Relaxed surfaces of Se7Hf4Ta12In (P4mm)

Miller indices refer to the conventional cell with roughly a = 6.9 Å, c = 9.8 Å. A slab's termination, or an adsorbate's site, needn't be the most stable one. Unless it was free, the lattice is the bulk crystal's, which may come from another functional.

A (001) slab (4 Hf, 1 In, 7 Se and 12 Ta atoms), relaxed in RPBE with the first 12 atoms held:
24
Lattice="6.9306 0 0 0 6.9306 0 0 0 22.8392" pbc="T T F"
In 0 0 6.246
Se 3.465 0 6.823
Se 0 3.465 6.823
Se 3.465 3.465 6.764
Ta 1.736 1.736 8.028
Ta 5.194 1.736 8.028
Ta 1.736 5.194 8.028
Ta 5.194 5.194 8.028
Ta 0 0 9.572
Ta 3.465 0 9.646
Ta 0 3.465 9.646
Ta 3.465 3.465 9.627
Ta 1.731 1.731 11.15
Ta 5.2 1.731 11.15
Ta 1.731 5.2 11.15
Ta 5.2 5.2 11.15
Hf 0 0 12.907
Hf 3.465 0 12.907
Hf 0 3.465 12.907
Hf 3.465 3.465 12.91
Se 1.732 1.732 14.09
Se 5.199 1.732 14.09
Se 1.732 5.199 14.09
Se 5.199 5.199 14.09

A (001) slab with H added as an adsorbate (1 H, 4 Hf, 1 In, 7 Se and 12 Ta atoms), relaxed in RPBE with the first 12 atoms held:
25
Lattice="6.9306 0 0 0 6.9306 0 0 0 22.8392" pbc="T T F"
Se 1.732 1.732 6.249
Se 5.199 1.732 6.249
Se 1.732 5.199 6.249
Se 5.199 5.199 6.249
Hf 0 0 7.432
Hf 3.465 0 7.432
Hf 0 3.465 7.432
Hf 3.465 3.465 7.429
Ta 1.731 1.731 9.189
Ta 5.2 1.731 9.189
Ta 1.731 5.2 9.189
Ta 5.2 5.2 9.189
Ta 3.471 3.471 10.722
Ta 6.93 3.467 10.685
Ta 3.467 6.93 10.685
Ta 0.012 0.012 10.771
Ta 5.167 1.743 12.309
Ta 1.743 5.167 12.309
Ta 5.205 5.205 12.304
Ta 1.73 1.73 12.394
Se 6.889 3.455 13.484
Se 3.455 6.889 13.484
Se 3.467 3.467 13.595
In 6.88 6.88 14.146
H 1.358 1.358 14.226

A (001) slab with H added as an adsorbate (1 H, 4 Hf, 1 In, 7 Se and 12 Ta atoms), relaxed in RPBE with the first 12 atoms held:
25
Lattice="6.9306 0 0 0 6.9306 0 0 0 22.8392" pbc="T T F"
Se 1.732 1.732 6.249
Se 5.199 1.732 6.249
Se 1.732 5.199 6.249
Se 5.199 5.199 6.249
Hf 0 0 7.432
Hf 3.465 0 7.432
Hf 0 3.465 7.432
Hf 3.465 3.465 7.429
Ta 1.731 1.731 9.189
Ta 5.2 1.731 9.189
Ta 1.731 5.2 9.189
Ta 5.2 5.2 9.189
Ta 3.465 0 10.696
Ta 0 3.465 10.696
Ta 3.465 3.465 10.703
Ta 0 0 10.761
Ta 1.768 1.768 12.295
Ta 5.161 1.768 12.294
Ta 1.768 5.161 12.294
Ta 5.162 5.162 12.293
Se 6.929 3.465 13.527
Se 3.465 6.929 13.527
Se 3.467 3.467 13.587
In 6.928 6.928 13.925
H 6.925 6.925 15.66

A (001) slab (4 Hf, 1 In, 7 Se and 12 Ta atoms), relaxed in RPBE with the first 12 atoms held:
24
Lattice="6.9306 0 0 0 6.9306 0 0 0 22.8392" pbc="T T F"
Se 1.732 1.732 6.249
Se 5.199 1.732 6.249
Se 1.732 5.199 6.249
Se 5.199 5.199 6.249
Hf 0 0 7.432
Hf 3.465 0 7.432
Hf 0 3.465 7.432
Hf 3.465 3.465 7.429
Ta 1.731 1.731 9.189
Ta 5.2 1.731 9.189
Ta 1.731 5.2 9.189
Ta 5.2 5.2 9.189
Ta 3.465 0 10.693
Ta 0 3.465 10.693
Ta 3.465 3.465 10.721
Ta 0 0 10.758
Ta 1.735 1.735 12.31
Ta 5.196 1.735 12.31
Ta 1.735 5.196 12.31
Ta 5.196 5.196 12.31
Se 3.465 0 13.519
Se 0 3.465 13.519
Se 3.465 3.465 13.576
In 0 0 14.104
